Relaxed structures: Fm-3m TaC(100) on P4/nmm ZrSiS(001)

5 cells of TaC(100) on 4 of ZrSiS(001), with [031] along [100]; the film is strained by +0.6% and +0.6% in the plane and +0.1% along its normal. The learned potential PET-MAD placed the film on the substrate, for up to three pairs of terminations. DFT then relaxed up to 6 Å on each side of the interface, with the rest of the substrate held and the rest of the film rigid, and the same atoms of each slab alone.

The interface (30 C, 16 S, 16 Si, 30 Ta and 16 Zr atoms), relaxed in r2SCAN+rVV10:
108
Lattice="7.0876 0 0 0 7.0876 0 0 0 43.2" pbc="T T F"
S 1.773 0.002 7.554
S 5.316 0.002 7.554
S 1.773 3.546 7.554
S 5.316 3.546 7.554
Zr 0.002 1.774 8.51
Zr 3.545 1.774 8.51
Zr 0.002 5.317 8.51
Zr 3.545 5.317 8.51
Si 3.542 0.001 10.671
Si 7.086 0.001 10.671
Si 1.772 1.772 10.671
Si 5.316 1.772 10.671
Si 3.542 3.545 10.671
Si 7.086 3.545 10.671
Si 1.772 5.316 10.671
Si 5.316 5.316 10.671
Zr 1.772 0 12.832
Zr 5.316 0 12.832
Zr 1.772 3.544 12.832
Zr 5.316 3.544 12.832
S 0 1.772 13.716
S 3.544 1.772 13.716
S 0 5.316 13.716
S 3.544 5.316 13.716
S 1.772 0 15.699
S 5.316 0 15.699
S 1.772 3.544 15.699
S 5.316 3.544 15.699
Zr 0 1.772 16.583
Zr 3.544 1.772 16.583
Zr 0 5.316 16.583
Zr 3.544 5.316 16.583
Si -0.001 0.006 18.769
Si 1.767 1.774 18.778
Si 5.31 1.771 18.769
Si 0.002 3.549 18.778
Si 3.541 3.539 18.778
Si 1.777 5.313 18.778
Si 5.322 5.316 18.769
Si 3.545 7.081 18.769
Zr 1.772 0 20.922
Zr 5.316 0 20.93
Zr 5.316 3.544 20.922
Zr 1.772 3.544 20.961
S 3.479 1.673 21.906
S 6.989 1.836 21.905
S 3.642 5.251 21.906
S 0.064 5.414 21.906
C 5.313 0 24.515
Ta 3.187 0.752 24.647
C 1.084 1.415 24.593
Ta 6.064 2.127 24.647
C 3.898 2.859 24.594
C 6.728 4.229 24.593
Ta 4.561 4.962 24.647
C 2.454 5.673 24.593
Ta 0.352 6.336 24.647
Ta 1.769 3.544 24.721
Ta 5.313 0 26.796
C 3.189 0.712 26.777
Ta 1.06 1.402 26.818
C 6.025 2.124 26.777
Ta 3.911 2.835 26.818
C 1.769 3.544 26.79
Ta 6.715 4.253 26.818
C 4.601 4.964 26.777
Ta 2.478 5.687 26.818
C 0.349 6.376 26.777
C 5.313 0 29.026
Ta 3.191 0.709 28.998
C 1.061 1.418 29.038
Ta 6.021 2.122 28.997
C 3.896 2.836 29.038
Ta 1.769 3.544 29.003
C 6.731 4.252 29.038
Ta 4.605 4.966 28.997
C 2.477 5.67 29.038
Ta 0.347 6.38 28.998
Ta 5.313 0.001 31.236
C 3.187 0.709 31.236
Ta 1.061 1.418 31.236
C 6.022 2.127 31.236
Ta 3.896 2.836 31.236
C 1.769 3.544 31.236
Ta 6.731 4.253 31.236
C 4.604 4.962 31.236
Ta 2.478 5.671 31.236
C 0.352 6.379 31.236
Ta 3.186 0.709 33.405
Ta 6.021 2.126 33.405
Ta 1.769 3.544 33.405
Ta 4.604 4.961 33.405
Ta 0.351 6.379 33.405
C 5.312 0.001 33.481
C 1.06 1.418 33.481
C 3.895 2.836 33.481
C 6.73 4.253 33.481
C 2.477 5.671 33.481
Ta 5.316 0.004 35.536
Ta 1.064 1.422 35.536
Ta 3.899 2.839 35.536
Ta 6.734 4.257 35.536
Ta 2.481 5.674 35.536
C 3.19 0.711 35.753
C 6.025 2.128 35.753
C 1.772 3.545 35.753
C 4.607 4.963 35.753
C 0.355 6.381 35.753

The strained slab of Fm-3m TaC(100) alone (30 C and 30 Ta atoms), relaxed in r2SCAN+rVV10:
60
Lattice="7.0876 0 0 0 7.0876 0 0 0 25.6" pbc="T T F"
C 5.312 0.001 7.204
C 1.059 1.419 7.204
C 3.894 2.836 7.204
C 6.729 4.254 7.204
C 2.477 5.671 7.204
Ta 3.186 0.71 7.383
Ta 6.021 2.127 7.383
Ta 1.768 3.545 7.383
Ta 4.603 4.963 7.383
Ta 0.35 6.38 7.383
C 3.186 0.71 9.443
C 6.021 2.127 9.443
C 1.768 3.545 9.443
C 4.603 4.963 9.443
C 0.35 6.38 9.443
Ta 5.312 0.001 9.511
Ta 1.059 1.419 9.511
Ta 3.894 2.836 9.511
Ta 6.729 4.254 9.511
Ta 2.477 5.671 9.511
C 5.312 0.001 11.712
Ta 3.184 0.71 11.662
C 1.059 1.419 11.712
Ta 6.02 2.128 11.662
C 3.894 2.836 11.712
Ta 1.767 3.545 11.662
C 6.729 4.254 11.712
Ta 4.603 4.962 11.662
C 2.477 5.671 11.712
Ta 0.351 6.38 11.662
Ta 5.312 0.001 13.908
C 3.185 0.71 13.908
Ta 1.059 1.419 13.908
C 6.021 2.127 13.908
Ta 3.894 2.836 13.908
C 1.768 3.545 13.908
Ta 6.729 4.254 13.908
C 4.603 4.962 13.908
Ta 2.477 5.671 13.908
C 0.35 6.38 13.908
Ta 3.185 0.709 16.078
Ta 6.02 2.127 16.078
Ta 1.767 3.544 16.078
Ta 4.603 4.962 16.078
Ta 0.35 6.379 16.078
C 5.311 0.001 16.153
C 1.058 1.419 16.153
C 3.893 2.836 16.153
C 6.728 4.254 16.153
C 2.476 5.671 16.153
Ta 5.315 0.005 18.208
Ta 1.062 1.422 18.208
Ta 3.897 2.84 18.208
Ta 6.732 4.257 18.208
Ta 2.48 5.675 18.208
C 3.188 0.711 18.426
C 6.023 2.129 18.426
C 1.771 3.546 18.426
C 4.606 4.964 18.426
C 0.353 6.381 18.426
